Relaxed point defects in Ce2O2As (P-3m1)

Each is one defect in a periodic cell, named by the atoms that it adds and removes. Nearby atoms may have rearranged, and its site needn't be the most stable one. Unless it was free, the lattice is the bulk crystal's, which may come from another functional.

One interstitial He atom (As12Ce24HeO24, net moment 0.1 μB), relaxed in r2SCAN with the lattice free:
61
Lattice="-7.9642 6.8972 -0.0001 5.973 -3.4486 -13.8348 -9.9551 -3.4486 13.8347" pbc="T T T"
Ce 2.018 -1.16 -11.878
O 3.981 -2.292 -11.207
O 2.01 -1.153 -9.527
O -3.983 2.276 -9.53
Ce 0.028 -2.31 -8.855
Ce -1.964 1.124 -8.852
As -3.956 -0.008 -6.908
As 0.028 -0.01 -6.906
As -5.95 3.44 -6.907
Ce 0.025 -4.606 -4.958
Ce -1.965 -1.157 -4.959
Ce 2.016 -1.157 -4.958
Ce -3.955 2.292 -4.961
O -3.957 -2.307 -4.286
O 0.026 -2.307 -4.284
O -5.947 1.142 -4.287
O -1.965 1.142 -4.286
O -3.957 -4.606 -2.616
O -5.948 -1.157 -2.618
O -1.965 -1.157 -2.615
O -7.939 2.291 -2.615
O -3.956 2.291 -2.617
Ce -3.957 -2.307 -1.943
Ce -9.931 1.142 -1.941
Ce -5.947 1.142 -1.944
Ce -1.965 1.142 -1.941
Ce -7.938 4.591 -1.94
As -5.95 -3.454 0.005
As -11.92 -0.008 0.014
As -7.936 -0.007 0.005
As -3.959 -0.007 0.005
As -9.93 3.441 0.006
As -5.945 3.438 0.005
Ce -3.958 -4.588 1.95
Ce -9.912 -1.168 1.951
Ce -5.949 -1.154 1.954
Ce -1.981 -1.165 1.95
Ce -7.938 2.292 1.959
O -7.931 -2.311 2.625
O -3.965 -2.302 2.619
O -5.947 1.142 2.632
O -9.903 1.157 2.628
O -7.938 4.56 2.628
He -11.921 -0.008 3.466
O -9.903 -1.172 4.306
O -5.948 -1.157 4.301
O -11.921 2.322 4.304
O -7.93 2.286 4.314
Ce -7.94 -2.304 4.976
Ce -9.913 1.15 4.983
Ce -13.929 1.152 4.982
Ce -11.921 4.59 4.974
As -11.921 -0.007 6.918
As -7.935 -0.008 6.928
As -13.914 3.444 6.928
Ce -9.93 -1.157 8.874
Ce -11.921 2.291 8.873
O -7.939 -2.307 9.55
O -13.911 1.141 9.548
O -15.903 2.292 11.219
Ce -13.911 1.141 11.892
